Relaxed structures: Fd-3m YPt2(111) on P42/mnm TiO2(101)

2 cells of YPt2(111) on 2 of TiO2(101), with [10-1] along [10-1]; the film is strained by +1.1% and −1.8% in the plane and +0.4% along its normal. The learned potential PET-MAD placed the film on the substrate, for up to three pairs of terminations. DFT then relaxed up to 6 Å on each side of the interface, with the rest of the substrate held and the rest of the film rigid, and the same atoms of each slab alone.

The interface (64 O, 24 Pt, 32 Ti and 12 Y atoms), relaxed in r2SCAN+rVV10:
132
Lattice="0 5.4581 0 -9.175 0 0 0 0 44.8" pbc="T T F"
O -8.214 1.795 6.702
O -3.626 1.795 6.702
O -7.845 4.523 6.703
O -3.257 4.523 6.703
Ti -8.947 0.342 7.507
Ti -4.359 0.342 7.507
Ti -7.109 3.07 7.507
Ti -2.522 3.07 7.507
O -5.978 1.435 8.146
O -1.391 1.435 8.146
O -5.492 4.165 8.148
O -0.904 4.165 8.148
O -8.252 0.213 9.179
O -3.664 0.213 9.179
O -7.805 2.943 9.179
O -3.218 2.943 9.179
Ti -6.774 1.361 9.859
Ti -2.187 1.361 9.859
Ti -4.694 4.089 9.857
Ti -0.107 4.089 9.857
O -5.501 2.569 10.648
O -0.913 2.569 10.648
O -5.969 5.298 10.648
O -1.381 5.298 10.648
O -7.771 1.347 11.617
O -3.183 1.347 11.617
O -8.284 4.076 11.618
O -3.697 4.076 11.618
Ti -4.588 2.554 12.385
Ti 0 2.554 12.385
Ti -6.881 5.283 12.385
Ti -2.294 5.283 12.385
O -5.485 0.998 13.141
O -0.898 0.998 13.141
O -5.983 3.727 13.141
O -1.396 3.727 13.141
O -8.277 2.507 14.114
O -3.689 2.507 14.114
O -7.779 5.237 14.114
O -3.192 5.237 14.114
Ti -4.588 0.952 14.871
Ti 0 0.952 14.871
Ti -6.881 3.681 14.871
Ti -2.294 3.681 14.871
O -5.983 2.125 15.627
O -1.396 2.125 15.627
O -5.485 4.854 15.627
O -0.898 4.854 15.627
O -8.277 0.905 16.6
O -3.689 0.905 16.6
O -7.779 3.634 16.6
O -3.192 3.634 16.6
Ti -6.881 2.078 17.356
Ti -2.294 2.078 17.356
Ti -4.588 4.807 17.356
Ti 0 4.807 17.356
O -5.983 0.522 18.112
O -1.396 0.522 18.112
O -5.485 3.251 18.112
O -0.898 3.251 18.112
O -7.779 2.032 19.086
O -3.192 2.032 19.086
O -8.277 4.761 19.086
O -3.689 4.761 19.086
Ti -6.881 0.476 19.842
Ti -2.294 0.476 19.842
Ti -4.588 3.205 19.842
Ti 0 3.205 19.842
O -5.471 1.634 20.638
O -0.911 1.653 20.624
O -5.966 4.377 20.634
O -1.386 4.375 20.62
O -7.758 0.435 21.633
O -3.185 0.412 21.6
O -3.685 3.145 21.649
O -8.262 3.164 21.581
Ti -4.529 1.503 22.279
Ti -0.022 1.626 22.294
Ti -6.923 4.252 22.28
Ti -2.266 4.272 22.302
O -0.947 0.128 23.06
O -5.967 2.647 23.139
O -1.308 2.861 23.143
O -5.458 5.375 23.183
O -8.252 1.683 24.139
O -3.189 4.47 24.148
O -7.687 4.582 24.102
O -3.756 1.896 24.199
Ti -6.569 0.812 24.535
Ti -4.904 3.583 24.467
Ti -0.092 0.039 24.712
Ti -2.21 2.935 24.935
O -1.299 1.255 25.735
O -6.003 2.335 25.724
O -0.781 4.09 25.699
O -5.49 4.944 25.721
Y -3.663 0.569 26.069
Y -8.296 2.802 26.141
Pt -7.444 0.214 27.089
Pt -2.914 3.251 27.232
Y -5.556 3.356 27.728
Y -0.939 0.17 27.784
Pt -5.652 0.404 29.307
Pt -3.248 1.573 29.328
Pt -7.849 1.882 29.256
Pt -1.061 3.086 29.283
Pt -3.405 4.346 29.629
Pt -7.986 4.591 29.557
Y -1.113 0.386 31.082
Y -5.713 3.084 31.055
Pt -4.248 0.459 31.592
Pt -8.807 3.025 31.564
Y -7.227 0.371 32.118
Y -2.64 3.1 32.118
Pt -2.651 0.37 33.773
Pt -4.945 1.734 33.774
Pt -0.356 1.734 33.773
Pt -7.238 3.1 33.773
Pt -4.944 4.463 33.773
Pt -0.358 4.463 33.774
Y -7.221 0.368 35.472
Y -2.633 3.097 35.472
Pt -1.108 0.368 35.932
Pt -5.696 3.097 35.932
Y -4.13 0.373 36.94
Y -8.718 3.102 36.94
Pt -8.697 0.373 38.052
Pt -6.437 1.713 38.072
Pt -1.847 1.768 38.066
Pt -4.109 3.102 38.052
Pt -1.849 4.442 38.072
Pt -6.435 4.497 38.066

The strained slab of Fd-3m YPt2(111) alone (24 Pt and 12 Y atoms), relaxed in r2SCAN+rVV10:
36
Lattice="0 5.4581 0 -9.175 0 0 0 0 25.6" pbc="T T F"
Y -4.15 0.365 7.099
Y -8.738 3.088 7.097
Pt -7.285 0.239 7.52
Pt -2.701 3.189 7.521
Y -1.027 0.333 8.344
Y -5.614 3.124 8.345
Pt -5.582 0.374 9.681
Pt -0.995 3.103 9.681
Pt -3.242 1.654 9.772
Pt -7.845 1.796 9.757
Pt -3.339 4.38 9.911
Pt -7.911 4.528 9.922
Y -1.062 0.36 11.549
Y -5.65 3.088 11.55
Pt -4.169 0.395 12.004
Pt -8.756 3.046 12.004
Y -7.175 0.359 12.542
Y -2.587 3.088 12.542
Pt -2.598 0.359 14.196
Pt -4.893 1.722 14.197
Pt -0.304 1.722 14.197
Pt -7.186 3.088 14.196
Pt -4.891 4.451 14.197
Pt -0.305 4.451 14.197
Y -7.168 0.356 15.896
Y -2.58 3.086 15.896
Pt -1.056 0.356 16.355
Pt -5.643 3.085 16.355
Y -4.078 0.361 17.364
Y -8.665 3.09 17.364
Pt -8.644 0.361 18.476
Pt -6.384 1.701 18.495
Pt -1.795 1.757 18.489
Pt -4.056 3.09 18.476
Pt -1.797 4.43 18.495
Pt -6.382 4.486 18.489
